Relaxed crystal structures

SmRh6Ge4 (P-6m2), relaxed in r2SCAN:
{"group": "P-6m2", "cell": {"a": 7.154, "c": 3.842}, "sites": [["Sm", "1a", 0, 0, 0], ["Rh", "3j", 0.5332, 0.4668, 0], ["Rh", "3k", 0.2, 0.8, 0.5], ["Ge", "1c", "1/3", "2/3", 0], ["Ge", "3k", 0.8022, 0.1978, 0.5]]}

SmRh2Ge2 (I4/mmm), relaxed in r2SCAN:
{"group": "I4/mmm", "cell": {"a": 4.133, "c": 10.39}, "sites": [["Sm", "2a", 0, 0, 0], ["Rh", "4d", 0, 0.5, 0.25], ["Ge", "4e", 0, 0, 0.3765]]}

Rh4Al3Ge (Im-3m), relaxed in r2SCAN:
{"group": "Im-3m", "cell": {"a": 5.982}, "sites": [["Ge", "2a", 0, 0, 0], ["Al", "6b", 0, 0.5, 0.5], ["Rh", "8c", 0.25, 0.25, 0.25]]}

Rh2BeGe (Fm-3m), relaxed in r2SCAN:
{"group": "Fm-3m", "cell": {"a": 5.803}, "sites": [["Ge", "4a", 0, 0, 0], ["Be", "4b", 0.5, 0.5, 0.5], ["Rh", "8c", 0.25, 0.25, 0.25]]}

MgRh2Ge (Fm-3m), relaxed in PBEsol:
{"group": "Fm-3m", "cell": {"a": 6.034}, "sites": [["Ge", "4a", 0, 0, 0], ["Mg", "4b", 0.5, 0.5, 0.5], ["Rh", "8c", 0.25, 0.25, 0.25]]}

Rh3Be2Ge (P-3m1), relaxed in r2SCAN:
{"group": "P-3m1", "cell": {"a": 4.03, "c": 4.987}, "sites": [["Ge", "1a", 0, 0, 0], ["Rh", "1b", 0, 0, 0.5], ["Rh", "2d", "1/3", "2/3", 0.1697], ["Be", "2d", "1/3", "2/3", 0.6377]]}

LiRh2Ge (Fm-3m), relaxed in PBEsol:
{"group": "Fm-3m", "cell": {"a": 5.836}, "sites": [["Ge", "4a", 0, 0, 0], ["Li", "4b", 0.5, 0.5, 0.5], ["Rh", "8c", 0.25, 0.25, 0.25]]}

Rh5Ga4Ge (R-3m), relaxed in r2SCAN:
{"group": "R-3m", "cell": {"a": 4.264, "c": 26.083}, "sites": [["Ge", "3a", 0, 0, 0], ["Rh", "6c", 0, 0, 0.099], ["Ga", "6c", 0, 0, 0.1997], ["Rh", "6c", 0, 0, 0.3008], ["Ga", "6c", 0, 0, 0.4014], ["Rh", "3b", 0, 0, 0.5]]}

Mg2Rh3Ge (P-3m1), relaxed in PBEsol:
{"group": "P-3m1", "cell": {"a": 4.293, "c": 5.237}, "sites": [["Ge", "1a", 0, 0, 0], ["Rh", "1b", 0, 0, 0.5], ["Rh", "2d", "1/3", "2/3", 0.1511], ["Mg", "2d", "1/3", "2/3", 0.6556]]}

Mg2Rh4Ge2H (C2/m), no spin, relaxed in r2SCAN:
{"group": "C2/m", "cell": {"a": 7.788, "b": 4.089, "c": 7.837, "beta": 111.22}, "sites": [["Mg", "2a", 0, 0, 0], ["Mg", "2d", 0, 0.5, 0.5], ["Rh", "4i", 0.1277, 0, 0.3715], ["Rh", "4i", 0.3652, 0, 0.1361], ["Ge", "4i", 0.2328, 0, 0.7291], ["H", "2b", 0, 0.5, 0]]}

Rh2CuGe (Fm-3m), relaxed in r2SCAN:
{"group": "Fm-3m", "cell": {"a": 5.932}, "sites": [["Ge", "4a", 0, 0, 0], ["Cu", "4b", 0.5, 0.5, 0.5], ["Rh", "8c", 0.25, 0.25, 0.25]]}

Rh4Cu2Ge2H (C2), no spin, relaxed in r2SCAN:
{"group": "C2", "cell": {"a": 7.442, "b": 4.092, "c": 7.585, "beta": 108.82}, "sites": [["Rh", "4c", 0.1274, 0, 0.3713], ["Rh", "4c", 0.1329, 0.4959, 0.8611], ["Cu", "2a", 0, 0.9854, 0], ["Cu", "2b", 0, 0.4999, 0.5], ["Ge", "4c", 0.2346, 0.9997, 0.7274], ["H", "2a", 0, 0.4217, 0]]}

MgRh2Ge (Pnma), relaxed in r2SCAN:
{"group": "Pnma", "cell": {"a": 5.889, "b": 7.163, "c": 5.685}, "sites": [["Mg", "4c", -0.0289, 0.25, 0.0483], ["Rh", "8d", 0.1865, 0.0313, 0.6937], ["Ge", "4c", 0.416, 0.25, 0.962]]}

MgRh2Ge (I4/mmm), relaxed in r2SCAN:
{"group": "I4/mmm", "cell": {"a": 4.262, "c": 12.239}, "sites": [["Mg", "4e", 0, 0, 0.1231], ["Ge", "4e", 0, 0, 0.3725], ["Rh", "4c", 0, 0.5, 0], ["Rh", "4d", 0, 0.5, 0.25]]}
